Relaxed surfaces of Ca4CoO6 (R-3c)

Miller indices refer to the conventional cell with roughly a = 9.2 Å, c = 11.2 Å. A slab's termination, or an adsorbate's site, needn't be the most stable one. Unless it was free, the lattice is the bulk crystal's, which may come from another functional.

A (11-20) slab with CH3 added as an adsorbate (1 C, 16 Ca, 4 Co, 3 H and 24 O atoms, net moment 1 μB), relaxed in r2SCAN+U with the first 15 atoms held:
48
Lattice="6.4272 0 0 0.0692 9.0553 0 0 0 22.955" pbc="T T F"
Ca 5.515 0.618 6.527
Ca 4.173 3.902 6.528
O 6.022 5.534 6.461
O 3.736 8.041 6.461
Ca 1.667 6.788 6.91
O 3.623 1.662 7.029
O 6.064 2.858 7.034
O 2.048 4.534 7.342
O 1.283 9.042 7.343
Ca 1.631 2.26 7.747
Co 0.117 4.526 7.914
Ca 4.88 6.788 7.944
Co 3.215 9.051 7.914
O 4.708 4.588 8.591
O 5.051 8.989 8.589
O 0.454 6.127 8.91
O 2.883 7.46 8.921
Ca 4.856 2.261 9.254
O 0.622 3.507 9.432
O 2.651 1.027 9.457
Ca 2.527 5.08 9.645
Ca 0.799 8.506 9.667
Ca 5.751 5.07 10.795
Ca 4.041 8.51 10.817
O 5.906 1.137 10.933
O 3.81 3.486 11.001
Ca 1.624 2.24 11.157
O 3.651 6.107 11.57
O 6.113 7.417 11.615
O 1.5 4.555 11.885
O 1.871 8.939 11.983
Co 3.338 4.485 12.529
Ca 1.663 6.741 12.579
Co 6.437 9.042 12.589
Ca 4.916 2.248 12.661
O 5.284 4.493 13.091
O 4.55 9.019 13.183
O 2.888 2.813 13.391
Ca 4.839 6.697 13.53
O 0.412 1.59 13.598
Ca 2.431 0.686 13.939
Ca 0.983 3.857 13.947
O 2.835 5.463 14.016
O 0.556 7.641 14.366
C 0.188 8.02 15.654
H 0.054 0.06 15.754
H 5.614 7.643 15.952
H 0.884 7.631 16.413

A (11-20) slab with CH3 added as an adsorbate (1 C, 16 Ca, 4 Co, 3 H and 24 O atoms, net moment 3 μB), relaxed in r2SCAN+U with the first 15 atoms held:
48
Lattice="6.4272 0 0 0.0692 9.0553 0 0 0 22.955" pbc="T T F"
Ca 5.515 0.618 6.527
Ca 4.173 3.902 6.528
O 6.022 5.534 6.461
O 3.736 8.041 6.461
Ca 1.667 6.788 6.91
O 3.623 1.662 7.029
O 6.064 2.858 7.034
O 2.048 4.534 7.342
O 1.283 9.042 7.343
Ca 1.631 2.26 7.747
Co 0.117 4.526 7.914
Ca 4.88 6.788 7.944
Co 3.215 9.051 7.914
O 4.708 4.588 8.591
O 5.051 8.989 8.589
O 0.458 6.121 8.9
O 2.879 7.46 8.92
Ca 4.857 2.264 9.258
O 2.656 1.035 9.445
O 0.616 3.493 9.437
Ca 2.522 5.079 9.641
Ca 0.796 8.492 9.674
Ca 5.747 5.095 10.797
Ca 4.005 8.498 10.812
O 5.899 1.106 10.983
O 3.809 3.486 11.007
Ca 1.654 2.254 11.161
O 3.625 6.113 11.552
O 6.093 7.373 11.578
O 1.494 4.566 11.879
O 1.923 8.979 11.943
Co 3.321 4.507 12.527
Ca 1.648 6.784 12.542
Co 6.331 0.044 12.589
Ca 4.905 2.289 12.695
O 5.271 4.522 13.102
O 4.517 9.015 13.232
O 2.888 2.852 13.405
Ca 4.812 6.715 13.503
O 0.42 1.667 13.625
Ca 2.424 0.706 13.937
Ca 0.98 3.89 13.955
O 2.807 5.506 14.002
O 0.569 7.82 14.303
C 0.2 8.195 15.592
H 0.198 0.23 15.734
H 5.572 7.953 15.829
H 0.816 7.691 16.351

A (11-20) slab with CH3 added as an adsorbate (1 C, 16 Ca, 4 Co, 3 H and 24 O atoms, net moment 1 μB), relaxed in r2SCAN+U with the first 15 atoms held:
48
Lattice="6.4272 0 0 0.0692 9.0553 0 0 0 22.955" pbc="T T F"
Ca 5.515 0.618 6.527
Ca 4.173 3.902 6.528
O 6.022 5.534 6.461
O 3.736 8.041 6.461
Ca 1.667 6.788 6.91
O 3.623 1.662 7.029
O 6.064 2.858 7.034
O 2.048 4.534 7.342
O 1.283 9.042 7.343
Ca 1.631 2.26 7.747
Co 0.117 4.526 7.914
Ca 4.88 6.788 7.944
Co 3.215 9.051 7.914
O 4.708 4.588 8.591
O 5.051 8.989 8.589
O 0.458 6.116 8.906
O 2.88 7.462 8.914
Ca 4.857 2.257 9.265
O 2.662 1.042 9.445
O 0.605 3.484 9.439
Ca 2.526 5.072 9.637
Ca 0.8 8.495 9.679
Ca 5.741 5.095 10.791
Ca 4.031 8.518 10.811
O 5.907 1.053 11.012
O 3.815 3.487 11.011
Ca 1.625 2.249 11.169
O 3.628 6.119 11.533
O 6.084 7.418 11.574
O 1.493 4.568 11.867
O 1.858 8.974 11.913
Co 3.322 4.518 12.529
Ca 1.639 6.78 12.499
Co 6.357 0.024 12.554
Ca 4.902 2.279 12.686
O 5.264 4.547 13.099
O 4.466 0.014 13.158
O 2.895 2.875 13.422
O 0.426 1.679 13.52
Ca 4.807 6.76 13.456
Ca 2.41 0.709 13.871
Ca 0.964 3.883 13.93
O 2.789 5.548 13.987
O 0.529 7.967 14.16
C 0.089 8.337 15.437
H 0.044 0.372 15.577
H 5.463 8.058 15.634
H 0.697 7.845 16.208

A (11-20) slab with CH3 added as an adsorbate (1 C, 16 Ca, 4 Co, 3 H and 24 O atoms, net moment 3 μB), relaxed in r2SCAN+U with the first 15 atoms held:
48
Lattice="6.4272 0 0 0.0692 9.0553 0 0 0 22.955" pbc="T T F"
Ca 5.515 0.618 6.527
Ca 4.173 3.902 6.528
O 6.022 5.534 6.461
O 3.736 8.041 6.461
Ca 1.667 6.788 6.91
O 3.623 1.662 7.029
O 6.064 2.858 7.034
O 2.048 4.534 7.342
O 1.283 9.042 7.343
Ca 1.631 2.26 7.747
Co 0.117 4.526 7.914
Ca 4.88 6.788 7.944
Co 3.215 9.051 7.914
O 4.708 4.588 8.591
O 5.051 8.989 8.589
O 0.453 6.122 8.919
O 2.868 7.471 8.891
Ca 4.846 2.267 9.264
O 0.598 3.464 9.425
O 2.65 1.026 9.456
Ca 0.808 8.502 9.643
Ca 2.536 5.085 9.668
Ca 5.745 5.05 10.806
Ca 4.022 8.476 10.784
O 3.842 3.451 11.006
O 5.922 1.054 11.056
Ca 1.666 2.277 11.181
O 3.661 6.262 11.482
O 6.112 7.496 11.589
O 1.407 4.558 11.825
O 1.812 8.97 11.959
Ca 1.657 6.718 12.49
Co 6.346 0.013 12.568
Co 3.333 4.508 12.59
Ca 4.873 2.312 12.731
O 4.582 9.053 13.137
O 5.363 4.546 13.2
O 2.839 2.697 13.509
Ca 4.801 6.704 13.478
O 0.369 1.542 13.552
Ca 2.415 0.64 13.946
Ca 0.988 3.885 13.95
O 2.769 5.574 14.055
O 0.5 7.903 14.157
C 0.092 8.264 15.445
H 6.405 0.301 15.556
H 5.506 7.894 15.7
H 0.773 7.835 16.192

A (11-20) slab with CH3 added as an adsorbate (1 C, 16 Ca, 4 Co, 3 H and 24 O atoms, net moment 1 μB), relaxed in r2SCAN+U with the first 15 atoms held:
48
Lattice="6.4272 0 0 0.0692 9.0553 0 0 0 22.955" pbc="T T F"
Ca 5.515 0.618 6.527
Ca 4.173 3.902 6.528
O 6.022 5.534 6.461
O 3.736 8.041 6.461
Ca 1.667 6.788 6.91
O 3.623 1.662 7.029
O 6.064 2.858 7.034
O 2.048 4.534 7.342
O 1.283 9.042 7.343
Ca 1.631 2.26 7.747
Co 0.117 4.526 7.914
Ca 4.88 6.788 7.944
Co 3.215 9.051 7.914
O 4.708 4.588 8.591
O 5.051 8.989 8.589
O 0.458 6.116 8.905
O 2.88 7.462 8.914
Ca 4.857 2.257 9.266
O 2.662 1.043 9.445
O 0.605 3.484 9.44
Ca 2.526 5.072 9.638
Ca 0.801 8.495 9.678
Ca 5.741 5.095 10.792
Ca 4.031 8.519 10.811
O 5.905 1.053 11.011
O 3.816 3.489 11.013
Ca 1.625 2.249 11.171
O 3.63 6.12 11.535
O 6.085 7.419 11.572
O 1.495 4.57 11.866
O 1.856 8.975 11.91
Co 6.357 0.025 12.549
Co 3.324 4.52 12.531
Ca 1.64 6.781 12.499
Ca 4.901 2.278 12.69
O 5.265 4.548 13.1
O 4.466 0.015 13.157
O 2.896 2.875 13.425
O 0.427 1.681 13.512
Ca 4.81 6.762 13.457
Ca 2.403 0.709 13.877
Ca 0.965 3.885 13.929
O 2.79 5.549 13.988
O 0.534 7.967 14.157
C 0.103 8.338 15.434
H 0.004 0.375 15.544
H 5.504 7.995 15.667
H 0.757 7.9 16.202

A (11-20) slab (16 Ca, 4 Co and 24 O atoms), relaxed in r2SCAN+U with the first 15 atoms held:
44
Lattice="6.4272 0 0 0.0692 9.0553 0 0 0 22.955" pbc="T T F"
Ca 5.515 0.618 6.527
Ca 4.173 3.902 6.528
O 6.022 5.534 6.461
O 3.736 8.041 6.461
Ca 1.667 6.788 6.91
O 3.623 1.662 7.029
O 6.064 2.858 7.034
O 2.048 4.534 7.342
O 1.283 9.042 7.343
Ca 1.631 2.26 7.747
Co 0.117 4.526 7.914
Ca 4.88 6.788 7.944
Co 3.215 9.051 7.914
O 4.708 4.588 8.591
O 5.051 8.989 8.589
O 0.455 6.117 8.91
O 2.877 7.46 8.91
Ca 4.845 2.261 9.267
O 2.661 1.042 9.44
O 0.603 3.48 9.441
Ca 0.804 8.503 9.649
Ca 2.528 5.073 9.65
Ca 5.741 5.074 10.808
Ca 4.019 8.504 10.805
O 5.873 1.04 11.016
O 3.816 3.479 11.015
Ca 1.631 2.261 11.189
O 3.669 6.117 11.545
O 6.091 7.46 11.546
O 1.493 4.588 11.866
O 1.839 8.991 11.866
Co 3.329 4.526 12.542
Ca 1.666 6.789 12.512
Co 6.429 9.052 12.543
Ca 4.843 2.261 12.709
O 5.261 4.534 13.113
O 4.496 9.042 13.114
O 0.41 1.663 13.422
O 2.85 2.859 13.423
Ca 4.879 6.789 13.545
Ca 2.299 0.617 13.93
Ca 0.958 3.904 13.927
O 2.807 5.535 13.995
O 0.523 8.042 13.995
